Relaxed structures from a DFT study of Zr on Ni's site in NiSi2 (Fm-3m)

They can include metastable forms and reference structures, such as a clean host or a free molecule. Learned potentials proposed many of the starting structures, and made any amorphous part.

A periodic cell (Ni31Si64Zr), relaxed in PBEsol:
96
Lattice="0 0 10.7796 10.7796 0 0 0 10.7796 0" pbc="T T T"
Zr 5.075 10.463 0.315
Si 1.319 1.393 1.334
Si 4.046 4.083 1.346
Si 9.449 4.056 1.343
Si 1.331 6.718 1.332
Si 4.062 6.671 1.33
Si 6.786 6.705 1.334
Si 1.284 9.448 1.33
Si 9.475 9.433 1.346
Si 6.794 1.402 1.401
Si 9.441 1.373 1.353
Si 6.766 4.048 1.353
Si 1.315 4.08 1.351
Si 9.473 6.701 1.351
Si 3.93 1.625 1.462
Si 7.017 9.316 1.461
Si 3.635 9.021 1.757
Ni 2.671 0.066 2.721
Ni 10.776 2.721 2.704
Ni 2.698 5.389 2.693
Ni 8.114 5.384 2.704
Ni 0.002 8.085 2.694
Ni 5.458 8.058 2.72
Ni 8.189 0.03 2.768
Ni 5.423 2.797 2.769
Si 1.351 4.062 4.04
Si 1.353 6.739 4.039
Si 9.455 6.738 4.041
Si 1.334 1.378 4.058
Si 4.057 1.393 4.073
Si 6.77 1.377 4.06
Si 9.465 1.385 4.076
Si 9.442 4.05 4.054
Si 4.04 4.081 4.077
Si 6.778 4.073 4.077
Si 4.059 6.718 4.06
Si 6.771 6.721 4.058
Si 1.331 9.446 4.061
Si 4.062 9.449 4.107
Si 6.786 9.444 4.073
Si 9.473 9.427 4.077
Ni 5.412 0.019 5.4
Ni 10.775 0.022 5.396
Ni 2.688 2.721 5.395
Ni 8.103 2.71 5.408
Ni 0.008 5.395 5.384
Ni 5.415 5.382 5.396
Ni 2.698 8.085 5.389
Ni 8.114 8.074 5.395
Si 1.315 1.385 6.706
Si 4.039 1.373 6.73
Si 9.439 1.359 6.732
Si 1.337 4.049 6.729
Si 6.752 4.046 6.732
Si 4.049 4.056 6.722
Si 9.445 4.052 6.726
Si 1.351 6.738 6.717
Si 4.04 6.702 6.698
Si 6.778 6.702 6.705
Si 9.442 6.724 6.729
Si 1.315 9.427 6.698
Si 4.046 9.432 6.696
Si 6.766 9.425 6.73
Si 9.449 9.435 6.722
Si 6.756 1.363 6.754
Ni 2.623 0.03 7.981
Ni 5.423 8.01 7.981
Ni 8.116 0.007 8.055
Ni 5.4 2.723 8.055
Ni 10.763 2.71 8.068
Ni 2.688 5.384 8.057
Ni 8.103 5.37 8.068
Ni 10.776 8.074 8.057
Si 3.93 9.316 9.154
Si 1.332 1.377 9.401
Si 3.99 1.402 9.377
Si 9.417 1.363 9.415
Si 4.039 4.048 9.405
Si 6.756 4.025 9.415
Si 9.439 4.047 9.419
Si 1.315 4.073 9.393
Si 1.334 6.721 9.4
Si 4.057 6.705 9.385
Si 6.77 6.719 9.401
Si 9.466 6.701 9.393
Si 1.319 9.444 9.385
Si 6.794 9.377 9.378
Si 9.441 9.425 9.406
Si 6.7 1.307 9.472
Ni 2.623 2.797 10.748
Ni 8.19 8.009 10.748
Ni 2.671 8.058 10.713
Ni 10.771 0.019 10.759
Ni 8.116 2.724 10.771
Ni 5.412 5.378 10.759
Ni 10.775 5.382 10.756
